Relaxed structures: P42/mnm RuO2(100) on P63/mmc Ta2GaC(0001)

6 cells of RuO2(100) on 10 of Ta2GaC(0001), with [01-1] along [1-100]; the film is strained by +1.3% and −1.7% in the plane and +0.5% along its normal. The learned potential PET-MAD placed the film on the substrate, for up to three pairs of terminations. DFT then relaxed up to 6 Å on each side of the interface, with the rest of the substrate held and the rest of the film rigid, and the same atoms of each slab alone.

The interface (20 C, 20 Ga, 72 O, 36 Ru and 40 Ta atoms), relaxed in r2SCAN+rVV10:
188
Lattice="0 5.3634 0 -15.4829 0 0 0 0 40.32" pbc="T T F"
Ga -15.481 1.788 7.228
Ga -12.384 1.788 7.228
Ga -9.288 1.788 7.228
Ga -6.191 1.788 7.228
Ga -3.094 1.788 7.228
Ga -13.932 4.469 7.228
Ga -10.836 4.469 7.228
Ga -7.739 4.469 7.228
Ga -4.643 4.469 7.228
Ga -1.546 4.469 7.228
Ta -13.933 0.899 9.354
Ta -10.837 0.899 9.354
Ta -7.74 0.899 9.354
Ta -4.644 0.899 9.354
Ta -1.547 0.899 9.354
Ta -12.385 3.58 9.354
Ta -9.288 3.58 9.354
Ta -6.192 3.58 9.354
Ta -3.095 3.58 9.354
Ta 0.001 3.58 9.354
C -15.481 0.003 10.589
C -12.384 0.003 10.589
C -9.288 0.003 10.589
C -6.191 0.003 10.589
C -3.095 0.003 10.589
C -13.933 2.685 10.589
C -10.836 2.685 10.589
C -7.739 2.685 10.589
C -4.643 2.685 10.589
C -1.546 2.685 10.589
Ta -12.386 1.792 11.847
Ta -9.29 1.792 11.847
Ta -6.193 1.792 11.847
Ta -3.097 1.792 11.847
Ta 0 1.792 11.847
Ta -13.935 4.474 11.847
Ta -10.838 4.474 11.847
Ta -7.741 4.474 11.847
Ta -4.645 4.474 11.847
Ta -1.548 4.474 11.847
Ga -13.935 0.894 14
Ga -10.838 0.894 14
Ga -7.742 0.894 14
Ga -4.645 0.894 14
Ga -1.548 0.894 14
Ga -12.386 3.576 14
Ga -9.29 3.576 14
Ga -6.193 3.576 14
Ga -3.097 3.576 14
Ga 0 3.576 14
Ta -15.476 1.805 16.102
Ta -13.918 4.459 16.112
Ta -1.577 4.45 16.114
Ta -12.38 1.757 16.165
Ta -9.28 1.788 16.192
Ta -6.201 1.798 16.203
Ta -3.122 1.791 16.155
Ta -10.812 4.451 16.19
Ta -7.738 4.472 16.233
Ta -4.652 4.46 16.168
C -15.465 5.354 17.246
C -12.4 0.021 17.401
C -13.98 2.632 17.362
C -10.863 2.683 17.427
C -7.745 2.684 17.448
C -1.558 2.651 17.377
C -3.073 5.361 17.39
C -6.182 0.016 17.468
C -4.647 2.711 17.454
C -9.243 5.331 17.475
Ta -4.559 0.901 18.64
Ta -1.469 0.861 18.574
Ta -12.479 3.567 18.591
Ta -0.027 3.636 18.569
Ta -13.957 0.857 18.71
Ta -10.786 0.877 18.672
Ta -7.758 0.942 18.74
Ta -3.04 3.591 18.696
Ta -9.349 3.484 18.799
Ta -6.21 3.622 18.752
O -11.032 4.403 19.715
O -15.406 0.008 19.814
O -12.372 1.797 19.75
O -1.681 3.517 20.103
O -6.954 5.043 20.113
O -4.483 1.691 20.386
Ru -2.48 1.648 20.817
Ru -10 1.8 20.947
Ru -7.785 3.258 20.86
Ru -5.026 5.139 20.927
Ru -12.689 5.155 20.999
Ru -15.291 3.46 21.076
O -8.263 1.579 21.617
O -0.62 1.786 21.709
O -5.789 3.515 21.703
O -3.207 5.356 21.678
O -13.504 3.539 21.777
O -10.98 0.202 21.881
O -13.622 0.864 22.29
O -11.013 2.77 22.272
O -5.802 0.837 22.409
O -3.238 2.727 22.41
O -8.425 4.424 22.351
O -0.72 4.523 22.392
Ru -7.589 0.646 23.202
Ru -15.384 0.746 23.176
Ru -12.765 2.472 23.183
Ru -5.063 2.524 23.157
Ru -10.219 4.334 23.172
Ru -2.499 4.333 23.176
O -1.7 0.583 24.032
O -14.572 2.328 24.036
O -6.856 2.311 24.019
O -12.009 4.094 24.041
O -4.288 4.144 24.021
O -9.391 0.544 24.051
O -9.435 3.226 24.549
O -11.993 1.406 24.553
O -4.271 1.457 24.57
O -1.699 3.247 24.563
O -14.6 5.015 24.558
O -6.835 4.986 24.597
Ru -10.22 1.623 25.418
Ru -2.486 1.639 25.42
Ru -15.385 3.416 25.417
Ru -7.644 3.398 25.421
Ru -12.806 5.191 25.422
Ru -5.057 5.201 25.432
O -11.018 0.027 26.285
O -3.276 0.027 26.285
O -8.437 1.815 26.285
O -0.696 1.815 26.285
O -13.598 3.603 26.285
O -5.857 3.603 26.285
O -13.601 0.92 26.795
O -5.859 0.92 26.795
O -11.02 2.708 26.795
O -3.279 2.708 26.795
O -8.44 4.496 26.795
O -0.699 4.496 26.795
Ru -15.379 0.731 27.664
Ru -7.638 0.731 27.664
Ru -12.799 2.518 27.664
Ru -5.057 2.518 27.664
Ru -10.218 4.306 27.664
Ru -2.477 4.306 27.664
O -9.423 0.537 28.52
O -1.681 0.537 28.52
O -14.584 2.325 28.52
O -6.842 2.325 28.52
O -12.003 4.113 28.52
O -4.262 4.113 28.52
O -12.004 1.43 29.056
O -4.262 1.43 29.056
O -9.423 3.218 29.056
O -1.682 3.218 29.056
O -14.584 5.005 29.056
O -6.843 5.005 29.056
Ru -10.216 1.616 29.917
Ru -2.474 1.616 29.917
Ru -15.377 3.404 29.917
Ru -7.635 3.404 29.917
Ru -12.796 5.192 29.917
Ru -5.055 5.192 29.917
O -11.009 0.017 30.775
O -3.268 0.017 30.775
O -8.429 1.805 30.775
O -0.687 1.805 30.775
O -13.59 3.593 30.775
O -5.848 3.593 30.775
O -13.573 0.893 31.329
O -5.832 0.893 31.329
O -10.992 2.681 31.329
O -3.251 2.681 31.329
O -8.412 4.469 31.329
O -0.671 4.469 31.329
Ru -15.424 0.788 32.171
Ru -7.683 0.788 32.171
Ru -12.844 2.576 32.171
Ru -5.102 2.576 32.171
Ru -10.263 4.364 32.171
Ru -2.522 4.364 32.171
O -9.306 0.371 33.079
O -1.564 0.371 33.079
O -14.467 2.159 33.079
O -6.725 2.159 33.079
O -11.886 3.946 33.079
O -4.145 3.946 33.079

The strained slab of P42/mnm RuO2(100) alone (72 O and 36 Ru atoms), relaxed in r2SCAN+rVV10:
108
Lattice="0 5.3634 0 -15.4829 0 0 0 0 26.88" pbc="T T F"
O -11.898 1.194 6.892
O -4.156 1.193 6.893
O -9.317 2.982 6.892
O -1.575 2.981 6.893
O -14.478 4.769 6.893
O -6.737 4.769 6.892
Ru -10.291 1.633 7.823
Ru -2.55 1.633 7.824
Ru -15.452 3.421 7.824
Ru -7.711 3.421 7.823
Ru -12.871 5.209 7.823
Ru -5.13 5.209 7.823
O -8.437 1.734 8.66
O -0.696 1.734 8.659
O -13.598 3.522 8.659
O -5.857 3.521 8.659
O -11.017 5.31 8.659
O -3.276 5.309 8.659
O -13.621 0.863 9.219
O -5.88 0.863 9.219
O -11.04 2.651 9.218
O -3.299 2.651 9.219
O -8.46 4.439 9.218
O -0.719 4.439 9.219
Ru -15.405 0.674 10.069
Ru -7.664 0.673 10.069
Ru -12.825 2.462 10.069
Ru -5.083 2.461 10.069
Ru -10.244 4.249 10.069
Ru -2.503 4.249 10.069
O -9.457 0.494 10.928
O -1.716 0.494 10.928
O -14.618 2.281 10.929
O -6.877 2.282 10.928
O -12.038 4.069 10.928
O -4.296 4.069 10.928
O -12.039 1.389 11.462
O -4.297 1.389 11.462
O -9.458 3.177 11.461
O -1.717 3.177 11.462
O -14.62 4.965 11.462
O -6.878 4.964 11.462
Ru -10.255 1.582 12.323
Ru -2.514 1.582 12.323
Ru -15.416 3.37 12.323
Ru -7.675 3.37 12.323
Ru -12.836 5.157 12.323
Ru -5.094 5.157 12.323
O -8.468 1.77 13.183
O -0.726 1.77 13.183
O -13.629 3.558 13.183
O -5.887 3.558 13.183
O -11.048 5.346 13.183
O -3.307 5.346 13.183
O -13.631 0.876 13.693
O -5.89 0.876 13.693
O -11.051 2.664 13.693
O -3.309 2.664 13.693
O -8.47 4.451 13.693
O -0.729 4.451 13.693
Ru -15.41 0.686 14.562
Ru -7.668 0.686 14.562
Ru -12.829 2.474 14.562
Ru -5.088 2.474 14.562
Ru -10.249 4.262 14.562
Ru -2.507 4.262 14.562
O -9.453 0.493 15.417
O -1.712 0.493 15.417
O -14.614 2.281 15.417
O -6.873 2.281 15.417
O -12.034 4.069 15.417
O -4.292 4.069 15.417
O -12.034 1.385 15.954
O -4.293 1.385 15.954
O -9.454 3.173 15.954
O -1.712 3.173 15.954
O -14.614 4.961 15.954
O -6.873 4.961 15.954
Ru -10.246 1.572 16.815
Ru -2.505 1.572 16.815
Ru -15.407 3.36 16.815
Ru -7.665 3.36 16.815
Ru -12.826 5.147 16.815
Ru -5.085 5.147 16.815
O -8.459 1.76 17.672
O -0.718 1.76 17.672
O -13.62 3.548 17.672
O -5.879 3.548 17.672
O -11.04 5.336 17.672
O -3.298 5.336 17.672
O -13.603 0.849 18.226
O -5.862 0.849 18.226
O -11.023 2.637 18.226
O -3.281 2.637 18.226
O -8.443 4.425 18.226
O -0.701 4.425 18.226
Ru -15.454 0.744 19.068
Ru -7.713 0.744 19.068
Ru -12.874 2.531 19.068
Ru -5.133 2.531 19.068
Ru -10.294 4.319 19.068
Ru -2.552 4.319 19.068
O -9.336 0.326 19.977
O -1.595 0.326 19.977
O -14.497 2.114 19.977
O -6.756 2.114 19.977
O -11.917 3.902 19.977
O -4.175 3.902 19.977
